Relaxed structures: In0.75Ga0.25As/In0.375Al0.625As0.6875Sb0.3125 on In0.25Al0.75As(110)

Each layer is strained to the substrate's lattice, and an alloy is one quasirandom cell.

Bulk In0.75Ga0.25As, strained in its (110) plane (16 As, 4 Ga and 12 In atoms), relaxed in r2SCAN+rVV10:
32
Lattice="8.1614 0 0 0 11.542 0 0 0 8.6824" pbc="T T T"
As 2.046 9.912 0.971
In 4.055 0.004 1.07
As 2.051 4.266 1.088
As 6.111 4.296 1.086
In 0.017 5.841 1.065
In 4.065 5.842 1.066
As 6.119 10.005 1.09
In 0.028 11.533 1.066
As 0.008 1.406 3.258
In 2.063 2.942 3.315
In 6.092 2.941 3.32
In 2.057 8.678 3.302
In 6.104 8.666 3.315
As 4.065 1.314 3.373
As 0.003 7.125 3.364
As 4.077 7.094 3.358
In 0.025 0.02 5.444
As 2.039 4.469 5.427
As 6.122 4.496 5.443
Ga 0.016 5.833 5.44
Ga 4.065 5.825 5.441
As 6.029 10.162 5.428
As 2.131 10.068 5.526
Ga 4.056 11.54 5.45
As 4.081 1.348 7.487
In 2.066 2.951 7.541
In 6.094 2.958 7.547
As 0.091 7.21 7.48
As 3.994 7.179 7.491
Ga 2.061 8.641 7.531
In 6.108 8.669 7.543
As 8.159 1.44 7.596

Bulk In0.375Al0.625As0.6875Sb0.3125, strained in its (110) plane (10 Al, 11 As, 6 In and 5 Sb atoms), relaxed in r2SCAN+rVV10:
32
Lattice="8.1614 0 0 0 11.542 0 0 0 8.6435" pbc="T T T"
As 2.028 4.419 1.04
In 8.032 11.51 0.987
As 6.137 4.212 1.059
In 4.14 5.9 1.061
In 8.104 5.92 1.081
Sb 2.104 9.912 1.076
As 6.048 9.851 1.076
Al 4.221 11.391 1.085
Sb 4.208 1.286 3.249
In 2.08 2.968 3.157
As 8.123 7.385 3.248
Sb 8.057 1.385 3.347
Al 6.098 3.058 3.272
Al 6.111 8.722 3.272
As 4.134 7.281 3.353
Al 2.057 8.618 3.384
As 6.018 4.298 5.42
Sb 2.119 4.485 5.419
Al 4.238 5.934 5.415
In 8.002 5.95 5.403
As 2.017 10.027 5.427
As 6.139 9.991 5.421
Al 4.099 11.342 5.41
Al 8.13 11.428 5.499
As 8.02 1.39 7.441
As 4.139 7.284 7.448
Al 2.073 8.596 7.437
Al 6.169 2.963 7.522
Al 6.1 8.709 7.544
Sb 4.188 1.286 7.564
In 1.97 2.864 7.618
As 8.123 7.388 7.56

A superlattice of the two layers (20 Al, 54 As, 8 Ga, 36 In and 10 Sb atoms), relaxed in r2SCAN:
128
Lattice="8.1614 0 0 0 11.542 0 0 0 34.6519" pbc="T T T"
As 6.145 4.188 0.895
In 4.116 5.792 0.963
As 2.025 9.941 1.009
As 6.116 9.917 1.039
In 8.13 11.526 1.023
As 2.029 4.295 1.08
In 8.132 5.841 1.101
In 4.086 11.479 1.253
As 0.01 1.391 3.215
In 6.104 2.934 3.231
In 2.053 2.951 3.296
As 4.08 7.014 3.295
In 2.058 8.614 3.281
In 6.098 8.605 3.291
As 8.156 7.077 3.409
As 4.066 1.336 3.453
As 2.037 4.429 5.439
As 6.121 4.448 5.4
Ga 4.066 5.782 5.412
As 6.026 10.129 5.394
In 0.028 11.527 5.401
Ga 0.012 5.787 5.471
As 2.139 10.027 5.5
Ga 4.06 11.516 5.49
As 4.085 1.308 7.526
In 2.066 2.907 7.548
In 6.097 2.921 7.526
As 4.002 7.144 7.462
As 0.087 7.178 7.49
Ga 2.064 8.601 7.51
In 6.109 8.644 7.522
As 8.159 1.394 7.567
As 2.047 9.868 9.637
In 0.014 5.807 9.749
In 4.077 5.821 9.733
In 0.029 11.488 9.726
As 2.059 4.247 9.762
As 6.112 4.255 9.761
As 6.124 9.956 9.771
In 4.06 11.493 9.775
As 0.019 1.364 11.918
In 2.063 2.913 11.982
In 6.1 2.89 12.002
As 0.008 7.085 12.047
As 4.082 7.066 12.036
In 6.114 8.636 12.015
In 2.057 8.651 11.975
As 4.062 1.284 12.057
In 0.034 0.028 14.14
As 2.049 4.41 14.11
As 6.12 4.424 14.148
Ga 0.01 5.766 14.103
Ga 4.078 5.763 14.101
As 6.043 10.158 14.119
Ga 4.07 11.532 14.141
As 2.138 10.057 14.192
As 4.024 7.11 16.147
As 0.072 7.181 16.096
Ga 2.08 8.548 16.135
As 4.112 1.303 16.22
In 6.1 8.646 16.221
As 8.151 1.47 16.291
In 2.096 2.939 16.267
In 6.082 2.989 16.346
Al 4.181 11.49 18.253
As 2.054 4.398 18.407
In 8.149 5.927 18.41
Sb 2.134 9.899 18.393
In 8.082 11.512 18.402
In 4.095 5.95 18.523
As 6.021 9.963 18.481
As 6.113 4.333 18.622
Sb 4.205 1.275 20.523
In 2.081 2.959 20.53
As 8.125 7.449 20.559
Al 6.104 8.79 20.65
Al 6.072 3.073 20.732
Sb 8.044 1.407 20.756
As 4.126 7.358 20.772
Al 2.058 8.681 20.756
In 8.006 5.997 22.723
Al 4.101 11.372 22.729
As 6.014 4.348 22.84
Sb 2.119 4.521 22.764
Al 4.23 5.98 22.809
As 6.141 10.025 22.809
As 2.011 10.072 22.808
Al 8.126 11.464 22.902
As 8.016 1.431 24.835
As 4.13 7.322 24.841
Al 2.066 8.635 24.816
Sb 4.187 1.319 24.892
Al 6.166 3 24.918
As 8.123 7.41 24.91
Al 6.1 8.735 24.921
In 1.969 2.903 24.971
In 8.034 0.011 27.023
As 6.134 4.249 27.081
As 2.024 4.435 27.055
In 4.129 5.923 27.085
In 8.108 5.949 27.087
As 6.048 9.895 27.084
Sb 2.103 9.951 27.101
Al 4.218 11.433 27.073
In 2.084 2.988 29.178
Sb 4.214 1.305 29.262
Al 6.091 3.1 29.282
As 8.119 7.417 29.258
Al 6.105 8.746 29.269
Sb 8.048 1.423 29.385
As 4.128 7.313 29.367
Al 2.054 8.643 29.404
As 6.02 4.369 31.403
Sb 2.116 4.534 31.428
Al 4.224 5.996 31.446
In 8.014 6.016 31.443
As 6.141 9.988 31.423
Al 4.098 11.334 31.417
As 2.013 10.031 31.46
Al 8.13 11.423 31.505
As 8.02 1.361 33.445
Al 6.183 2.948 33.429
Sb 4.172 1.324 33.528
As 4.112 7.348 33.489
Al 2.061 8.694 33.545
In 1.941 2.864 33.582
As 8.145 7.414 33.643
Al 6.111 8.729 33.561
